Relaxed structures: amorphous Al68Si20Lu12 oxide

A learned potential made each cell by melting and quenching, and DFT then relaxed it at 0 K.

A cell of the glass, with its volume free (Al26Lu4O61Si8), relaxed in r2SCAN+rVV10:
99
Lattice="10.496 0 0 0 10.496 0 0 0 10.496" pbc="T T T"
Al 0.998 1.016 0.036
Si 2.812 3.684 0.001
O 0.451 8.368 0.106
O 9.986 2.447 0.236
O 2.847 7.518 0.217
O 4.442 3.331 0.3
O 9.048 5.283 0.255
O 5.796 5.642 0.441
Al 6.664 9.18 0.601
O 8.304 9.829 0.718
O 5.848 0.225 0.761
O 7.43 3.169 1.148
Al 9.091 3.77 1.051
Al 9.898 9.226 1.148
Al 5.805 3.948 1.398
O 2.222 4.144 1.407
O 0.502 0.199 1.594
Si 2.462 7.393 1.792
Al 5.658 6.584 1.928
O 6.675 8.032 1.996
O 3.234 0.814 2.102
Lu 7.278 1.155 2.101
O 1.292 6.334 2.242
O 9.548 7.952 2.314
O 2.174 8.867 2.342
O 3.958 6.961 2.492
O 9.734 4.535 2.602
Si 1.898 10.433 2.552
O 5.566 2.681 2.787
Al 1.58 4.549 2.944
O 6.029 5.166 2.898
Al 10 6.359 2.948
Al 8.007 8.375 3.153
Al 4.386 1.456 3.301
O 8.454 10.087 3.41
O 5.702 0.317 3.629
O 8.584 2.228 3.684
O 0.964 3.117 3.949
O 1.534 0.311 4.031
O 2.989 4.907 4.018
O 8.388 6.745 4.002
Al 9.766 3.555 4.157
Al 3.565 6.556 4.206
O 0.275 5.79 4.473
O 2.205 7.515 4.531
Al 9.057 0.753 4.619
O 3.476 2.159 4.624
Lu 6.659 3.836 4.556
O 6.732 8.366 4.683
Al 6.354 10.068 5.031
Al 1.636 1.702 5.184
Al 3.24 3.757 5.298
Si 1.095 6.829 5.436
Si 7.563 7.088 5.36
O 8.727 4.004 5.5
O 10.378 1.183 5.689
O 4.349 6.784 5.681
O 7.823 0.283 5.779
O 6.663 5.787 5.786
O 4.756 4.272 6.037
O 0.327 8.082 6.12
O 5.452 0.189 6.421
O 1.988 3.345 6.405
O 2.404 0.655 6.551
O 8.273 7.591 6.643
O 6.714 2.756 6.652
Si 5.269 6.024 6.72
O 1.473 6.001 6.818
Lu 0.617 10.137 7.108
Al 3.966 0.689 7.244
Al 8.498 3.456 7.187
Al 7.074 0.893 7.265
Al 5.342 3.455 7.564
Al 1.286 4.39 7.705
O 5.594 7.375 7.712
Al 0.442 7.434 7.837
O 10.249 3.444 7.894
Al 8.214 8.418 8.149
O 8.305 1.82 8.154
O 4.544 2.08 8.211
O 5.342 5.139 8.185
O 9.835 8.821 8.303
O 7.034 9.755 8.251
O 7.944 4.622 8.384
O 1.868 8.383 8.359
Al 5.432 8.967 8.441
O 10.234 6.04 8.566
O 4.158 10.07 8.592
O 0.31 0.757 8.943
Al 9.788 2.145 8.991
O 2.359 4.456 9.142
Si 8.824 5.683 9.23
O 7.795 7.013 9.244
Al 6.011 6.475 9.38
O 5.672 8.19 10.032
Si 1.895 8.643 9.952
Lu 4.095 0.974 10.312
O 2.265 2.162 10.285
O 2.302 10.166 10.352

A cell of the glass, with its volume free (Al25Lu5O59Si7), relaxed in r2SCAN+rVV10:
96
Lattice="10.5154 0 0 0 10.5154 0 0 0 10.5154" pbc="T T T"
O 5.623 4.67 0.059
O 2.866 4.931 0.191
Si 7.423 10.122 0.276
O 8.601 5.17 0.449
Al 3.122 2.088 0.468
O 3.548 0.325 0.731
O 8.673 0.474 0.903
O 4.632 6.746 1.135
O 7.167 3.113 1.201
Lu 9.399 3.078 1.151
Al 7.031 4.915 1.159
Al 0.693 8.309 1.288
O 6.549 9.357 1.343
O 10.048 6.984 1.512
O 2.357 8.213 1.772
O 3.519 2.996 1.936
Al 2.406 4.398 1.887
O 0.308 9.827 1.985
O 0.905 3.622 2.08
Al 3.089 9.805 2.14
Si 9.507 0.161 2.324
O 7.264 6.086 2.505
Al 3.765 7.237 2.575
Al 9.108 6.043 2.718
O 9.895 1.661 2.792
O 2.785 5.697 2.935
O 9.291 4.361 3.028
O 4.335 8.908 3.026
O 2.503 0.502 3.238
O 8.555 9.776 3.27
Lu 6.286 9.752 3.4
Al 0.074 3.277 3.736
Lu 3.783 2.195 3.906
O 5.678 1.261 3.995
Al 6.505 6.351 4.109
O 4.749 6.487 4.089
O 9.877 6.964 4.078
O 6.985 8.001 4.63
Al 1.514 0.571 4.694
O 1.443 2.35 4.705
Al 3.257 5.661 4.735
O 1.961 7.24 4.828
O 0.872 4.797 4.921
O 9.446 2.828 5.086
O 7.352 5.284 5.114
Si 0.565 6.408 5.072
O 3.379 3.921 5.164
Lu 9.11 8.81 5.202
O 10.475 10.51 5.182
O 7.866 0.231 5.667
Al 6.232 1.025 5.692
Al 8.248 3.975 5.692
O 2.751 0.034 5.82
Al 9.321 1.224 5.823
O 5.419 9.861 5.801
Al 1.839 3.518 6.113
O 7.125 2.67 6.176
Al 6.337 8.485 6.234
Lu 3.265 8.476 6.315
O 3.333 6.126 6.493
O 10.421 6.733 6.511
O 4.873 1.85 6.725
O 7.837 8.365 7.033
O 5.243 7.5 7.101
Al 3.395 0.946 7.196
O 2.041 2.093 7.339
O 8.993 4.368 7.333
Al 5.922 3.135 7.36
O 5.424 4.742 7.438
O 9.725 1.615 7.488
Si 4.579 6.07 7.502
O 1.309 4.46 7.595
Al 10.259 5.557 7.815
O 1.995 8.443 7.899
O 9.992 9.17 7.864
Al 8.759 2.886 8.297
Si 8.68 8.386 8.39
O 4.038 10.346 8.361
Al 0.708 1.757 8.663
O 7.031 2.888 8.764
O 8.995 6.848 8.807
Si 0.873 9.155 8.767
O 4.089 6.289 9.03
O 1.127 0.16 9.207
Al 1.715 4.363 9.357
O 9.901 2.744 9.609
O 0.392 5.463 9.557
O 7.946 9.135 9.611
Al 4.67 0.398 9.823
O 4.522 2.238 9.898
O 1.856 2.681 9.912
O 6.402 0.719 10.135
O 0.439 8.234 10.071
Al 6.193 2.688 10.314
Al 9.716 6.417 10.376
Si 4.345 5.708 10.5

A cell of the glass, with its volume free (Al26Lu4O61Si8), relaxed in r2SCAN+rVV10:
99
Lattice="10.3898 0 0 0 10.3898 0 0 0 10.3898" pbc="T T T"
O 6.158 5.886 0.04
O 6.955 1.011 0.11
Al 8.546 1.91 0.054
O 8.448 3.721 0.344
Si 9.98 9.822 0.4
O 2.04 5.937 0.802
O 2.475 3.386 0.902
Si 5.658 1.541 1.051
O 2.88 9.462 1.121
Al 2.919 7.593 1.161
O 5.758 3.075 1.526
Al 6.096 6.627 1.578
Lu 0.125 6.227 1.844
O 8.726 1.743 2.016
Si 1.495 2.852 2.025
O 0.122 3.656 1.956
O 4.422 7.139 2
O 7.354 7.755 2.029
O 10.311 9.803 1.979
O 5.457 0.449 2.219
O 1.896 1.309 2.212
Al 8.686 3.551 2.179
O 1.623 7.981 2.493
Al 1.827 9.912 2.498
O 8.812 5.289 2.643
O 6.125 5.588 3.039
Al 5.478 3.793 3.103
Al 9.269 0.509 3.205
Si 7.336 8.332 3.549
O 2.059 3.198 3.568
O 7.315 3.513 3.603
O 3.862 5.005 3.635
O 1.296 5.734 3.658
O 8.066 9.736 3.706
Al 5.002 10.071 3.739
O 3.216 10.226 3.702
Al 3.026 1.625 3.926
Al 4.706 6.671 3.893
O 5.692 8.409 3.92
O 4.683 2.501 4.027
Al 7.72 5.465 3.975
Al 1.6 7.406 4.148
O 0.496 0.495 4.172
Si 2.379 4.68 4.22
O 7.86 7.169 4.59
O 3.234 7.452 4.797
O 8.98 1.717 4.904
O 0.298 8.07 4.969
Al 7.906 3.073 5.233
O 5.395 0.333 5.346
O 8.287 4.771 5.537
O 5.482 5.99 5.455
Si 10.373 1.147 5.579
O 3.041 1.75 5.669
O 2.129 4.592 5.778
Al 4.904 2.093 5.861
O 6.706 2.506 6.316
O 0.637 2.379 6.409
Al 3.302 7.787 6.528
Al 2.367 3.074 6.603
Al 0.149 8.604 6.568
O 4.35 3.727 6.691
Si 4.781 5.283 6.744
Lu 7.783 6.444 6.819
O 10.331 10.383 6.767
Al 5.406 10.222 7.036
O 4.638 8.681 7.199
O 3.657 6.288 7.335
O 1.778 8.321 7.262
O 4.832 1.401 7.639
O 9.457 7.688 7.592
O 5.984 5.54 7.838
O 6.94 0.074 7.924
Al 6.994 1.91 7.995
O 2.51 2.593 8.281
O 8.312 5.054 8.446
Lu 0.73 1.479 8.457
O 8.676 2.077 8.633
O 7.189 7.9 8.796
Al 4.243 2.754 8.861
O 6.071 3.12 8.994
Lu 5.032 7.261 8.992
Al 1.895 8.701 8.975
O 2.356 10.379 9.046
Al 6.76 4.691 9.284
Al 8.933 7.756 9.31
O 3.701 4.506 9.432
O 0.808 4.325 9.5
Al 6.907 9.667 9.525
Al 9.515 4.772 9.654
O 3.065 7.692 9.739
O 0.367 8.717 9.858
O 5.216 9.319 9.9
Si 2.292 4.609 10.213
Al 3.726 10.259 10.197
O 10.154 0.973 10.341
O 9.497 6.421 10.343
O 8.506 9.292 10.322
O 4.368 1.515 10.366

A cell of the glass, with its volume free (Al25Lu5O59Si7), relaxed in r2SCAN+rVV10:
96
Lattice="10.3873 0 0 0 10.3873 0 0 0 10.3873" pbc="T T T"
Al 2.161 5.05 0.052
O 0.187 2.472 0.181
O 5.43 4.539 0.283
O 4.865 7.459 0.646
Lu 9.152 4.04 0.678
Al 2.846 10.372 0.743
O 5.926 1.663 0.825
O 1.98 8.784 0.882
O 0.64 5.256 0.99
O 8.03 9.532 1.053
Lu 7.076 7.449 1.249
O 3.182 5.211 1.515
O 1.055 0.445 1.635
Si 0.621 1.976 1.702
Si 5.765 4.307 1.835
O 7.273 3.686 2.002
Al 4.166 6.596 2.001
O 3.846 0.389 2.083
O 1.856 2.831 2.204
O 9.585 2.423 2.408
O 5.769 5.841 2.442
Al 0.845 9.192 2.392
Al 5.111 1.466 2.484
Si 0.402 5.972 2.467
O 0.324 7.534 2.543
O 4.68 3.326 2.591
O 9.244 5.412 2.717
Al 8.035 9.908 2.796
Al 2.854 4.052 2.893
Al 8.002 2.523 3.125
O 7.038 1.038 3.159
O 7.183 8.391 3.162
O 3.454 7.313 3.323
O 9.715 9.974 3.329
O 1.454 5.257 3.502
O 1.741 9.459 3.948
O 4.674 1.433 4.436
Al 8.737 5.377 4.398
Al 3.23 8.61 4.382
O 7.963 3.656 4.5
O 2.871 3.756 4.673
O 4.956 9.129 4.749
Al 6.707 8.123 4.848
Al 0.359 10.296 4.78
O 7.504 6.416 5.014
Al 3.265 2.13 5.221
Al 1.547 4.935 5.314
Al 5.775 0.368 5.366
O 1.647 1.295 5.358
O 10.158 5.608 5.421
O 9.65 1.503 5.475
O 7.293 9.741 5.459
Si 7.056 3.423 5.885
O 5.704 4.325 5.888
O 6.836 1.86 6.14
O 3.01 8.193 6.127
O 10.08 9.42 6.13
Si 0.536 2.086 6.314
O 0.655 3.693 6.389
O 5.94 7.479 6.37
Al 6.559 5.856 6.52
Al 4.654 8.593 6.633
O 2.469 5.651 6.744
Lu 8.409 0.431 6.916
O 3.393 2.358 6.948
O 8.013 4.395 6.856
O 5.066 10.261 6.98
Al 9.741 4.992 7.106
Al 10.042 8.432 7.532
O 9.29 6.8 7.579
Al 2.562 7.221 7.632
Lu 3.992 4.236 7.702
O 0.394 1.655 7.862
O 5.859 5.483 8.133
O 1.275 8.336 8.218
O 4.198 7.851 8.298
Lu 4.085 0.991 8.444
O 8.944 9.417 8.473
O 5.325 2.657 8.785
O 9.925 4.753 8.895
O 7.199 0.814 9.034
Al 1.313 2.312 9.233
O 2.391 3.75 9.277
Al 9.291 6.356 9.288
Al 6.642 4.8 9.486
O 2.312 6.496 9.465
O 6.547 8.438 9.563
O 2.38 1.04 9.749
O 7.605 3.297 9.686
Si 4.915 8.366 9.682
Al 7.795 9.697 9.73
Si 6.496 2.088 9.791
Al 1.272 7.88 9.966
O 4.241 9.787 9.968
O 9.984 7.577 10.232
O 7.873 5.864 10.26

A cell of the glass, with its volume free (Al26Lu4O61Si8), relaxed in r2SCAN+rVV10:
99
Lattice="10.6889 0 0 0 10.6889 0 0 0 10.6889" pbc="T T T"
O 5.387 4.226 0.017
Al 0.06 1.141 0.16
O 9.358 10.142 0.193
O 2.575 3.718 0.348
O 9.877 5.065 0.426
O 3.53 6.061 0.641
Al 8.939 8.504 0.66
O 2.505 8.875 0.675
O 1.618 0.777 1.072
O 7.947 3.345 1.237
Al 6.502 4.396 1.336
Al 6.147 7.483 1.342
Al 3.226 7.471 1.494
O 7.286 6.026 1.581
O 7.372 8.812 1.563
Si 2.089 10.034 1.685
Al 9.106 5.839 1.766
O 10.184 1.776 1.895
O 9.745 7.499 1.854
Lu 1.77 2.978 2.359
O 4.742 7.826 2.382
O 7.908 0.569 2.492
Al 8.461 2.199 2.494
O 0.586 9.599 2.475
O 5.578 4.118 2.741
O 1.993 7.17 2.704
O 3.698 2.061 2.925
O 10.006 4.967 2.95
Al 0.397 7.834 2.941
Si 7.258 9.853 2.894
O 3.167 10.091 2.913
Al 10.646 0.464 3.086
O 3.027 4.36 3.503
O 5.807 9.96 3.493
Si 4.408 3.43 3.568
O 1.476 1.113 3.726
Al 4.369 9.024 3.825
O 8.505 3.071 4.007
O 8.195 9.077 3.997
Al 3.216 0.851 4.204
Si 9.722 4.113 4.272
O 0.444 3.333 4.545
O 0.167 7.247 4.508
O 9.908 0.804 4.59
Lu 2.298 6.16 4.694
O 5.066 2.747 4.862
O 3.844 7.73 4.947
Al 0.733 1.7 5.306
O 3.852 10.283 5.306
O 6.522 7.475 5.403
O 9.323 5.127 5.475
Si 7.646 8.621 5.479
O 2.536 1.982 5.682
O 3.935 5.334 5.916
Al 4.99 6.8 5.918
Al 10.128 6.668 6.012
O 7.155 10.012 6.226
O 9.013 8.17 6.259
Lu 8.78 0.859 6.362
Al 5.776 2.95 6.391
O 1.162 6.377 6.571
O 0.522 0.618 6.821
O 7.218 2.157 6.828
O 6.175 4.569 7.004
Al 3.686 9.801 7.022
O 9.815 2.65 7.185
Lu 8.288 4.217 7.209
Si 2.989 2.071 7.251
O 4.347 2.914 7.457
Al 4.486 4.917 7.571
O 9.405 6.296 7.736
O 4.863 6.714 7.716
O 2.375 8.766 7.68
O 3.027 0.562 7.816
O 5.094 9.392 7.954
Al 1.07 10.034 8.024
Al 6.787 9.967 8.016
O 1.82 2.918 8.055
Al 1.33 7.249 8.053
Al 9.008 8.05 8.168
Al 0.298 1.968 8.273
O 7.257 8.26 8.286
O 0.073 8.541 8.264
O 8.749 10.404 8.263
Al 5.615 7.839 8.785
O 3.412 4.809 9.016
O 8.536 4.448 9.241
O 0.907 5.813 9.203
O 0.605 0.512 9.285
Al 1.663 4.152 9.465
Al 9.735 5.846 9.486
O 6.797 0.063 9.662
Si 8.375 0.256 9.789
O 0.257 2.973 9.97
O 9.069 7.467 9.968
O 8.986 1.707 10.141
O 5.592 7.554 10.44
Al 9.169 3.481 10.528
Si 3.867 4.707 10.618

A cell of the glass, with its volume free (Al25Lu5O59Si7), relaxed in r2SCAN+rVV10:
96
Lattice="10.6089 0 0 0 10.6089 0 0 0 10.6089" pbc="T T T"
O 5.312 9.566 0.05
O 0.015 9.394 0.099
Al 8.785 9.388 0.427
O 1.933 3.449 0.523
O 5.902 3.612 0.593
O 2.335 6.21 0.636
O 3.907 1.242 0.788
Lu 6.24 1.376 0.765
O 8.001 7.779 0.927
Si 5.662 5.114 1.125
Al 4.236 10.187 1.233
O 2.83 9.191 1.275
Al 2.532 2.022 1.412
Al 1.116 9.689 1.437
Al 2.573 4.662 1.696
O 4.261 5.32 1.892
O 1.294 0.82 2.029
O 8.915 10.012 2.107
O 7.667 1.81 2.227
O 6.745 5.653 2.26
Al 8.16 6.784 2.337
Lu 2.831 7.361 2.376
O 5.458 10.525 2.411
O 2.984 3.159 2.703
O 0.964 8.506 2.733
O 9.637 6.064 2.756
Si 8.427 0.664 3.009
O 1.64 5.508 3.013
Al 0.78 1.071 3.731
Si 0.205 5.709 3.769
Al 5.986 6.267 3.793
O 7.325 7.493 3.773
O 9.68 1.225 3.886
O 4.456 7.097 3.869
Al 5.44 0.498 4.023
O 3.433 0.78 4.021
O 5.38 2.317 4.204
O 7.356 10.598 4.19
Al 3.373 2.52 4.293
Al 0.712 8.641 4.45
Al 7.958 8.931 4.547
O 1.496 2.428 4.678
O 10.387 4.418 4.683
O 9.634 9.102 4.689
O 6.023 4.935 4.854
O 0.473 6.883 4.885
O 1.111 10.414 4.911
O 2.55 8.555 5.082
Si 5.658 3.464 5.349
Al 2.992 10.301 5.338
Al 3.727 7.325 5.444
O 4.963 10.02 5.366
Si 0.509 3.323 5.64
O 3.991 3.483 5.772
O 9.974 2.368 6.316
O 7.577 8.688 6.285
O 6.748 2.928 6.39
O 2.88 6.151 6.357
Lu 9.957 10.496 6.368
O 5.061 7.616 6.532
Al 5.891 9.155 6.543
O 1.444 4.105 6.695
O 2.807 0.545 6.827
Al 8.31 2.412 6.964
Lu 0.764 6.391 7.01
Al 3.274 4.589 7.07
O 10.151 8.389 7.166
O 8.175 0.712 7.399
O 9.251 5.966 7.544
Al 8.496 7.688 7.569
O 4.991 4.937 7.749
Al 5.245 6.651 8.022
O 5.764 9.841 8.121
O 0.605 10.424 8.183
Si 2.11 0.537 8.276
O 8.41 3.539 8.291
O 6.918 7.079 8.326
Al 7.037 0.37 8.733
O 1.923 2.047 8.812
O 2.664 4.943 8.788
Si 9.246 4.853 8.771
O 1.253 7.448 8.857
O 4.04 7.514 9.017
Al 0.092 8.808 8.956
Lu 6.381 3.915 9.085
O 0.122 4.487 9.139
O 6.222 1.849 9.18
Al 4.439 9.277 9.228
O 2.958 10.151 9.212
O 8.871 8.28 9.272
Al 1.6 3.63 9.404
Al 2.594 6.581 9.579
O 8.315 5.379 9.97
Al 7.509 6.966 10.026
O 7.809 0.027 10.26
O 5.912 6.054 10.421
